Relaxed surfaces of Mg3AlB6O (R3m)

Miller indices refer to the conventional cell with roughly a = 3.0 Å, c = 38.3 Å. A slab's termination, or an adsorbate's site, needn't be the most stable one. Unless it was free, the lattice is the bulk crystal's, which may come from another functional.

A (0001) slab (1 Al, 6 B, 3 Mg and 1 O atoms), relaxed in r2SCAN with the first 5 atoms held:
11
Lattice="3.0313 0 0 -1.5156 2.6252 0 0 0 25.2399" pbc="T T F"
Mg 0 0 10.635
O 1.516 0.875 11.899
Mg 0 1.75 13.115
B 0 0 14.91
B 1.516 0.875 14.947
Mg 0 0 7.162
B 1.516 0.875 8.867
B 0 1.75 8.889
Al 0 1.75 16.549
B 1.516 0.875 18.017
B 0 0 18.059

A (0001) slab (2 Al, 12 B, 6 Mg and 2 O atoms), relaxed in r2SCAN with the first 8 atoms held:
22
Lattice="3.0313 0 0 0 5.2503 0 0 0 27.0399" pbc="T T F"
O 1.516 0.875 11.899
O 0 3.5 11.899
Mg 0 1.75 13.115
Mg 1.516 4.375 13.115
B 0 0 14.91
B 1.516 0.875 14.947
B 1.516 2.625 14.91
B 0 3.5 14.947
Mg 0 0.033 7.299
B 1.516 0.93 8.888
B 0 1.764 8.917
B 0 3.492 8.862
B 1.516 4.344 8.881
Mg 0 0.008 10.641
Mg 1.516 2.628 10.632
Al 0 1.752 16.511
Al 1.516 4.38 16.541
B 1.516 0.859 18.064
B 1.516 2.653 18.076
B 0 3.515 18.066
B 0 5.249 18.072
Mg 0 1.756 19.741

A (0 1 -1 11) slab (5 Al, 30 B, 15 Mg and 5 O atoms), relaxed in r2SCAN with the first 14 atoms held:
55
Lattice="3.0313 0 0 1.5156 15.9514 0 0 0 23.5855" pbc="T T F"
B 3.031 3.046 10.145
B 1.516 6.084 11.347
B 3.031 10.51 11.404
B 3.031 2.019 11.563
Mg 3.031 8.065 11.749
Al 1.516 3.79 11.806
Mg 1.516 12.42 11.752
O 3.031 13.956 11.817
Mg 1.516 15.454 11.853
B 3.031 5.574 12.058
B 1.516 9.965 12.089
B 1.516 1.462 12.239
B 3.031 4.5 13.44
B 1.516 8.926 13.498
B 1.516 9.12 7.315
B 3.031 13.557 7.34
Mg 3.031 11.099 7.424
B 3.031 5.212 7.472
Al 1.516 6.819 7.481
B 1.516 13.116 7.63
Mg 1.516 15.628 7.617
O 1.516 1.115 7.667
Mg 3.031 2.661 7.707
B 3.031 8.684 7.74
B 1.516 4.606 8.022
B 3.031 7.618 9.261
B 1.516 12.066 9.285
B 1.516 3.577 9.471
Al 3.031 5.335 9.734
Mg 1.516 9.642 9.67
Mg 3.031 14.023 9.704
O 1.516 15.501 9.744
Mg 1.516 1.092 9.782
B 1.516 7.168 9.937
B 3.031 11.584 9.911
B 1.516 0.408 13.681
Mg 1.516 6.46 13.791
Mg 3.031 10.889 13.834
Al 3.031 2.249 13.865
O 1.516 12.412 13.878
Mg 3.031 13.873 13.902
B 1.516 4.017 14.148
B 3.031 8.43 14.145
B 1.516 15.856 14.311
B 1.516 2.96 15.597
B 3.031 7.365 15.759
Mg 1.516 9.38 15.906
B 1.516 14.823 15.879
Mg 3.031 4.888 15.963
O 3.031 10.884 15.968
Mg 1.516 12.337 16.026
Al 1.516 0.745 16.075
B 3.031 2.355 16.127
B 1.516 6.953 16.138
B 3.031 14.386 16.248

A (01-18) slab (5 Al, 30 B, 15 Mg and 5 O atoms), relaxed in r2SCAN with the first 22 atoms held:
55
Lattice="3.0313 0 0 0 14.519 0 0 0 25.9941" pbc="T T F"
Mg 0 5.466 10.91
B 1.516 7.46 11.009
O 1.516 3.979 11.09
B 1.516 0.509 11.179
Mg 0 2.449 11.247
B 0 10.639 11.76
B 0 0.068 11.935
Mg 1.516 12.658 11.872
Al 0 8.436 12.545
B 1.516 10.237 12.537
B 1.516 6.648 12.56
Mg 1.516 4.2 13.21
B 0 6.195 13.309
O 0 2.713 13.39
Mg 1.516 1.183 13.547
B 0 13.762 13.478
B 1.516 9.374 14.06
Mg 0 11.392 14.172
B 1.516 13.321 14.234
Al 1.516 7.17 14.845
B 0 8.971 14.837
B 0 5.383 14.86
B 0 12.646 7.372
Al 0 10.499 7.586
B 1.516 12.591 7.787
B 1.516 9.059 8.02
Mg 1.516 6.675 8.647
B 0 8.595 8.687
O 0 5.19 8.811
B 0 1.743 9.03
Mg 1.516 3.766 8.976
B 1.516 1.358 9.429
Mg 0 13.896 9.412
B 1.516 11.832 9.452
Al 1.516 9.696 10.242
B 0 11.488 10.205
B 0 7.866 10.268
Mg 0 2.918 15.469
B 1.516 4.955 15.576
O 1.516 1.473 15.651
B 1.516 12.501 15.808
Mg 0 14.479 15.842
B 0 8.104 16.405
Mg 1.516 10.085 16.437
B 0 12.105 16.541
B 1.516 7.657 17.13
Al 0 5.951 17.157
B 1.516 4.149 17.263
B 0 3.733 17.721
Mg 1.516 1.708 17.82
O 0 0.244 17.947
Mg 1.516 13.274 18.114
B 0 11.278 18.192
B 1.516 10.85 18.688
Mg 0 8.905 18.856

A (1 0 -1 13) slab (6 Al, 36 B, 18 Mg and 6 O atoms), relaxed in r2SCAN with the first 22 atoms held:
66
Lattice="3.0313 0 0 -1.5156 17.0646 0 0 0 25.3166" pbc="T T F"
B 1.516 12.651 11.074
Mg 1.516 15.109 11.223
B 0 8.245 11.493
B 1.516 4.176 11.61
Mg 0 10.77 11.583
O 0 0.154 11.684
B 0 13.218 11.74
Al 1.516 6.504 11.875
B 1.516 8.845 12.13
Mg 0 2.227 12.178
B 0 4.732 12.286
B 0 14.401 13.03
Mg 0 16.859 13.18
B 1.516 9.994 13.45
Mg 1.516 12.52 13.539
O 1.516 1.904 13.641
B 0 5.926 13.567
B 1.516 14.968 13.697
Al 0 8.254 13.832
Mg 1.516 3.977 14.135
B 0 10.595 14.087
B 1.516 6.482 14.243
B 1.516 9.339 7.234
Mg 1.516 11.815 7.447
B 0 9.81 7.542
Mg 0 7.254 7.605
B 0 4.704 7.702
B 1.516 0.819 7.843
Al 1.516 3.123 7.863
O 1.516 13.78 7.925
B 0 1.209 8.229
B 1.516 5.374 8.169
Mg 1.516 15.761 8.253
B 0 10.962 9.13
Mg 0 13.466 9.226
B 1.516 6.554 9.508
B 0 2.452 9.669
Mg 1.516 9.013 9.651
B 1.516 11.43 9.782
O 0 15.519 9.773
Al 0 4.821 9.947
B 0 7.135 10.146
Mg 1.516 0.459 10.257
B 1.516 2.948 10.309
Mg 0 1.583 15.116
B 1.516 16.206 15.061
B 0 11.752 15.436
B 1.516 7.644 15.502
Mg 0 14.258 15.471
O 0 3.612 15.565
B 0 16.697 15.69
Al 1.516 9.939 15.765
B 1.516 12.289 16.048
Mg 0 5.654 16.133
B 0 8.156 16.174
B 1.516 0.866 17.209
Mg 1.516 3.379 17.155
O 1.516 5.389 17.434
B 0 1.33 17.549
B 1.516 13.447 17.504
B 0 9.304 17.582
Mg 1.516 15.924 17.564
Mg 1.516 7.385 17.865
Al 0 11.589 17.854
B 0 13.911 17.87
B 1.516 9.96 18.037
